Relaxed surfaces of Ba2TaN3 (C2/c)

Miller indices refer to the conventional cell with roughly a = 6.2 Å, b = 11.9 Å, c = 13.3 Å, beta = 91.1°. A slab's termination, or an adsorbate's site, needn't be the most stable one. Unless it was free, the lattice is the bulk crystal's, which may come from another functional.

A (010) slab (16 Ba, 24 N and 8 Ta atoms), relaxed in r2SCAN:
48
Lattice="6.1718 0 0 0.2738 13.302 0 0 0 26.4114" pbc="T T F"
Ba 1.786 8.411 8.026
Ba 4.796 11.542 8.026
N 4.364 8.365 8.425
N 2.219 11.588 8.425
Ba 1.515 0.946 8.869
Ba 4.794 5.705 8.869
N 4.802 0.552 9.238
N 1.507 6.099 9.238
N 3.154 3.325 9.592
N 0.068 3.325 10.099
Ta 4.631 2.19 10.225
Ta 1.678 4.461 10.225
Ta 4.743 8.863 10.228
Ta 1.84 11.09 10.228
N 0.205 9.976 10.285
N 3.291 9.976 10.993
N 4.915 7.279 11.282
N 1.668 12.674 11.282
Ba 1.658 7.644 11.638
Ba 4.924 12.309 11.638
N 4.348 1.742 12.079
N 1.961 4.909 12.079
Ba 1.587 1.913 12.546
Ba 4.722 4.738 12.546
Ba 4.809 8.564 13.866
Ba 1.773 11.389 13.866
N 1.399 8.393 14.333
N 5.184 11.56 14.333
Ba 4.607 0.993 14.773
Ba 1.701 5.658 14.773
N 1.692 0.628 15.129
N 4.616 6.023 15.129
N 0.068 3.325 15.419
N 3.154 3.325 16.127
Ta 1.52 2.212 16.184
Ta 4.789 4.439 16.184
Ta 1.682 8.841 16.187
Ta 4.901 11.112 16.187
N 3.291 9.976 16.313
N 0.205 9.976 16.82
N 1.853 7.203 17.173
N 4.73 12.75 17.173
Ba 4.738 7.597 17.543
Ba 1.845 12.356 17.543
N 1.141 1.714 17.986
N 5.167 4.937 17.986
Ba 4.735 1.76 18.386
Ba 1.574 4.891 18.386
